Relaxed surfaces of GeSIn2 (Pna21)

Miller indices refer to the conventional cell with roughly a = 7.5 Å, b = 8.5 Å, c = 7.0 Å. A slab's termination, or an adsorbate's site, needn't be the most stable one. Unless it was free, the lattice is the bulk crystal's, which may come from another functional.

A (010) slab (8 Ge, 16 In and 8 S atoms), relaxed in r2SCAN:
32
Lattice="7.0182 0 0 0 7.4732 0 0 0 29.2868" pbc="T T F"
Ge 6.874 0.389 6.671
S 3.587 3.021 7.366
In 2.205 0.951 7.697
In 6.117 2.693 7.652
In 6.216 6.884 9.089
Ge 0.041 4.425 9.341
S 3.534 6.848 9.305
In 2.653 4.327 9.411
S 0.038 0.551 11.395
In 6.165 3.093 11.42
Ge 3.555 3.008 11.472
In 2.688 0.563 11.556
In 2.706 4.308 13.543
S 0.057 4.338 13.559
Ge 3.561 6.75 13.645
In 6.171 6.845 13.587
Ge 0.052 0.723 15.642
In 2.662 0.629 15.699
S 3.566 3.135 15.728
In 6.215 3.165 15.743
In 6.198 6.91 17.731
Ge 0.045 4.465 17.814
In 2.656 4.38 17.866
S 3.547 6.922 17.891
Ge 3.55 3.049 19.946
In 6.162 3.146 19.876
S 0.024 0.626 19.982
In 2.707 0.589 20.198
In 2.608 4.781 21.634
In 5.714 6.522 21.59
S 0.078 4.452 21.92
Ge 3.365 7.084 22.616

A (010) slab (8 Ge, 16 In and 8 S atoms), relaxed in r2SCAN:
32
Lattice="7.0182 0 0 0 7.4732 0 0 0 29.3031" pbc="T T F"
Ge 6.973 4.181 6.725
S 3.515 6.909 7.278
In 2.34 4.652 7.695
In 5.934 6.355 7.71
In 6.178 3.189 9.111
S 0.011 0.607 9.312
Ge 3.564 3.057 9.343
In 2.69 0.623 9.407
In 2.709 4.35 11.441
S 0.043 4.361 11.405
Ge 3.541 6.802 11.502
In 6.155 6.873 11.556
In 2.663 0.676 13.542
Ge 0.055 0.759 13.588
S 3.572 3.175 13.619
In 6.225 3.207 13.611
Ge 0.055 4.496 15.715
S 3.572 6.912 15.684
In 6.225 6.943 15.692
In 2.663 4.413 15.761
In 6.155 3.136 17.747
Ge 3.541 3.066 17.801
S 0.043 0.624 17.898
In 2.709 0.613 17.862
In 2.69 4.359 19.896
S 0.011 4.344 19.991
Ge 3.564 6.794 19.961
In 6.178 6.926 20.192
In 2.34 0.915 21.608
In 5.934 2.618 21.593
S 3.515 3.172 22.025
Ge 6.973 0.444 22.578

A (100) slab (8 Ge, 16 In and 8 S atoms), relaxed in r2SCAN:
32
Lattice="7.0182 0 0 0 8.4805 0 0 0 26.975" pbc="T T F"
Ge 3.301 3.15 6.558
S 3.566 7.425 7.388
In 5.672 3.203 7.613
In 5.945 7.288 8.004
In 2.767 1.259 8.341
In 2.818 5.115 8.343
S 7.013 1.062 8.511
Ge 0.171 5.102 8.589
Ge 3.517 1.108 10.834
S 3.568 5.32 10.974
In 6.119 1.071 11.069
In 6.228 5.375 11.051
In 2.721 3.156 12.2
In 2.66 7.513 12.164
S 0.052 3.211 12.26
Ge 0.05 7.478 12.332
Ge 3.559 3.238 14.643
S 3.561 7.451 14.715
In 6.169 3.273 14.811
In 6.23 7.396 14.775
In 2.719 1.135 15.924
In 2.61 5.311 15.906
S 0.059 1.08 16.001
Ge 0.008 5.349 16.141
Ge 3.68 0.862 18.386
S 3.504 5.302 18.464
In 6.328 0.875 18.632
In 6.276 5.5 18.634
In 2.436 3.048 18.971
In 2.163 7.443 19.362
S 0.057 3.184 19.587
Ge 6.81 7.39 20.417

A (120) slab (12 Ge, 24 In and 12 S atoms), relaxed in r2SCAN:
48
Lattice="7.0182 0 0 0 17.1846 0 0 0 23.0902" pbc="T T F"
Ge 6.849 8.745 6.622
Ge 6.8 13.168 6.617
S 0.049 0.144 7.253
S 0.028 4.375 7.306
In 2.205 8.735 7.64
In 2.457 4.466 7.771
In 2.113 13.046 7.75
In 2.388 0.179 7.99
In 6.29 10.92 8.046
In 6.304 6.712 8.258
Ge 3.659 6.661 8.351
S 3.503 11.002 8.415
In 6.313 15.056 8.413
S 3.533 15.154 8.544
Ge 3.697 2.308 8.566
In 6.322 2.259 8.58
S 0.071 10.907 10.742
S 0.103 6.605 10.846
In 2.775 6.584 10.838
In 2.702 10.899 10.93
Ge 0.051 15.305 10.913
In 2.724 2.343 11.054
Ge 0.107 2.401 11.055
In 2.67 15.233 11.15
In 6.179 13.081 11.94
Ge 3.616 8.728 12.035
In 6.233 8.786 12.036
In 6.211 0.23 12.16
S 3.613 4.524 12.244
Ge 3.56 13.009 12.177
S 3.58 0.222 12.348
In 6.284 4.545 12.252
Ge 0.188 8.821 14.524
In 2.813 8.87 14.51
S 0.024 13.16 14.546
S 7.012 0.127 14.675
Ge 0.15 4.468 14.739
In 2.803 13.258 14.678
In 2.795 4.417 14.832
In 2.781 0.209 15.044
In 5.897 10.951 15.1
In 5.966 6.664 15.319
In 5.622 15.268 15.34
In 5.715 2.394 15.45
S 3.537 6.754 15.784
S 3.558 10.985 15.838
Ge 3.34 2.384 16.469
Ge 3.291 15.146 16.473

A (110) slab (8 Ge, 16 In and 8 S atoms), relaxed in r2SCAN with the first 13 atoms held:
32
Lattice="7.0182 0 0 0 11.3034 0 0 0 24.7018" pbc="T T F"
Ge 0.002 5.477 10.128
Ge 3.511 2.983 10.426
In 6.117 3.053 10.465
In 2.608 9.547 11.42
Ge 0.002 9.577 11.495
S 3.513 7.113 11.925
In 6.166 7.156 11.901
S 0.004 2.247 12.816
In 2.657 2.276 12.777
S 3.513 11.154 13.344
In 6.166 11.125 13.384
S 0.004 6.288 14.235
In 2.657 6.245 14.259
S 6.896 8.661 7.128
S 3.406 6.282 7.688
In 2.26 8.5 7.868
In 5.829 6.662 8.209
S 6.904 1.42 8.562
In 2.33 1.309 8.928
Ge 3.557 10.343 9.043
In 6.181 10.338 9.157
In 2.635 5.426 10.106
Ge 3.547 3.831 14.614
In 6.152 3.872 14.974
In 5.644 8.139 15.72
Ge 0.033 10.34 15.728
In 2.664 10.074 15.762
Ge 3.244 7.584 16.473
In 2.218 2.716 16.583
In 5.967 1.05 16.981
S 3.485 0.637 17.319
Ge 6.9 3.455 17.501

A (210) slab (12 Ge, 24 In and 12 S atoms), relaxed in r2SCAN with the first 20 atoms held:
48
Lattice="7.0182 0 0 0 18.5344 0 0 0 24.1927" pbc="T T F"
In 2.608 2.348 10.104
Ge 0.002 2.354 10.184
Ge 3.511 7.166 10.589
In 6.117 7.222 10.648
In 2.608 9.578 11.001
Ge 0.002 9.634 11.06
Ge 3.511 14.446 11.465
In 6.117 14.452 11.546
S 0.004 16.924 11.801
In 2.657 16.877 11.811
S 3.513 3.298 12.424
In 6.166 3.259 12.452
S 0.004 5.742 12.645
In 2.657 5.781 12.616
S 3.513 10.65 13.268
In 6.166 10.697 13.258
In 2.608 13.122 13.523
Ge 0.002 13.128 13.603
Ge 3.511 17.94 14.009
In 6.117 17.996 14.067
Ge 3.242 14.68 6.772
Ge 6.792 17.842 7.199
In 5.558 15.585 7.578
Ge 3.315 3.398 7.695
In 2.093 16.834 7.819
S 6.995 6.184 8.539
In 5.698 3.946 8.613
In 2.453 5.621 8.755
S 3.455 11.104 9.102
In 2.704 13.62 9.105
S 6.946 13.582 9.255
In 5.851 11.351 9.584
In 6.107 18.486 9.66
S 3.417 18.366 9.918
In 2.583 1.848 14.431
Ge 6.988 1.879 14.556
In 2.409 8.767 14.66
Ge 3.636 6.545 14.984
In 6.285 6.648 15.073
S 0.009 9.183 15.128
In 5.739 14.459 15.341
In 2.293 16.302 15.526
S 3.36 14.055 15.957
S 6.896 16.507 16.164
In 5.968 3.37 16.406
S 3.474 2.88 16.576
In 2.171 5.077 16.578
Ge 6.812 5.608 17.501

A (320) slab (20 Ge, 40 In and 20 S atoms), relaxed in r2SCAN with the first 32 atoms held:
80
Lattice="7.0182 0 0 0 29.507 0 0 0 25.2345" pbc="T T F"
Ge 3.511 0.77 11.44
In 6.117 0.831 11.492
Ge 3.511 8.102 11.466
In 6.117 8.117 11.545
S 0.004 10.602 11.512
In 2.657 10.556 11.528
S 0.004 18.002 11.499
In 2.657 18.038 11.466
S 3.513 22.949 11.549
In 6.166 22.995 11.533
In 2.608 25.434 11.516
In 2.608 3.213 11.569
Ge 0.002 3.275 11.621
S 3.513 15.549 11.562
In 6.166 15.513 11.595
Ge 0.002 25.45 11.595
Ge 3.511 11.867 13.588
In 6.117 11.929 13.639
Ge 3.511 19.199 13.614
S 0.004 29.099 13.646
In 2.657 29.135 13.614
S 3.513 4.54 13.696
In 6.166 4.586 13.681
Ge 0.002 7.04 13.743
In 2.608 7.025 13.663
In 2.608 14.31 13.717
In 6.117 19.214 13.693
S 0.004 21.7 13.66
In 2.657 21.653 13.675
S 3.513 26.647 13.71
In 6.166 26.611 13.743
Ge 0.002 14.372 13.769
Ge 3.293 15.071 6.715
S 6.916 25.301 7.183
S 6.976 17.89 7.283
S 3.445 22.904 7.27
In 2.45 17.426 7.525
In 5.675 15.706 7.556
In 2.291 25.04 7.845
In 5.886 23.107 7.878
S 6.868 6.903 9.229
Ge 3.464 19.118 9.196
S 3.386 4.445 9.316
In 2.775 14.36 9.264
Ge 0.126 14.475 9.334
In 6.064 19.1 9.317
Ge 3.564 26.661 9.331
S 6.907 29.085 9.317
In 2.65 21.588 9.439
In 6.185 26.623 9.437
S 3.519 11.834 9.491
Ge 0.026 21.526 9.523
In 2.331 28.905 9.655
In 5.801 4.728 9.92
In 2.232 6.584 9.889
In 5.915 12.309 9.916
In 2.342 10.331 15.25
In 5.964 16.115 15.419
In 2.18 17.812 15.36
In 5.626 23.236 15.474
Ge 3.499 0.853 15.721
S 6.964 10.628 15.697
S 3.483 15.598 15.683
S 6.909 3.366 15.77
S 3.437 8.155 15.833
In 2.65 25.129 15.877
Ge 0.018 25.395 15.903
In 2.57 3.272 16.033
In 6.21 8.133 15.997
In 6.108 0.825 16.072
Ge 3.226 22.546 16.107
Ge 6.815 18.447 16.214
In 2.2 28.849 17.43
In 5.943 27.153 17.49
In 5.608 5.108 17.653
In 2.045 6.378 17.764
S 3.468 26.671 17.76
Ge 3.289 4.187 18.399
Ge 6.745 7.378 18.446
Ge 6.878 29.418 18.456

A (110) slab (16 Ge, 32 In and 16 S atoms), relaxed in r2SCAN:
64
Lattice="7.0182 0 0 0 22.6068 0 0 0 26.1604" pbc="T T F"
S 7.015 19.984 7.339
S 3.538 17.684 7.806
In 2.403 19.91 8.02
In 5.978 17.959 8.388
Ge 3.433 9.756 8.624
S 7.015 1.413 8.69
S 0.028 12.64 8.682
In 2.502 12.159 8.963
In 2.42 1.49 9.178
Ge 3.654 21.802 9.175
In 6.27 21.694 9.306
Ge 6.875 5.683 9.474
In 5.79 10.502 9.476
In 2.724 16.65 10.087
Ge 3.545 14.174 10.267
Ge 0.104 16.629 10.26
In 6.144 14.189 10.437
Ge 3.659 3.282 10.489
In 6.305 3.285 10.458
In 2.223 5.477 10.533
In 2.676 9.514 11.209
Ge 0.061 9.456 11.465
In 2.705 20.934 11.515
Ge 0.091 20.895 11.639
In 6.161 6.995 11.662
S 3.615 18.437 11.899
In 6.284 18.461 11.963
S 3.503 7.167 12.076
In 2.762 13.478 12.679
In 2.711 2.407 12.795
S 0.096 13.475 12.789
S 0.051 2.305 12.853
S 3.56 11.096 13.307
In 6.22 10.994 13.365
S 3.605 22.533 13.371
In 6.271 22.53 13.482
S 7.012 6.234 14.085
In 2.775 17.547 14.197
S 0.106 17.57 14.261
In 2.651 6.406 14.499
Ge 3.601 15.113 14.522
In 6.214 15.074 14.645
Ge 3.57 3.944 14.695
In 6.186 3.887 14.951
In 5.732 7.924 15.628
Ge 0.15 10.119 15.672
In 2.796 10.116 15.702
In 2.635 21.818 15.723
Ge 3.613 19.378 15.901
Ge 0.036 21.834 15.893
In 6.234 19.357 16.073
In 2.281 2.899 16.685
Ge 3.366 7.717 16.686
In 2.761 14.313 16.855
In 5.929 11.911 16.983
Ge 0.145 14.206 16.985
In 6.011 1.241 17.197
S 3.537 0.761 17.479
Ge 6.942 3.645 17.536
S 3.506 11.988 17.471
In 2.468 18.049 17.772
In 5.912 16.098 18.141
S 0.029 18.324 18.355
S 3.506 16.024 18.821
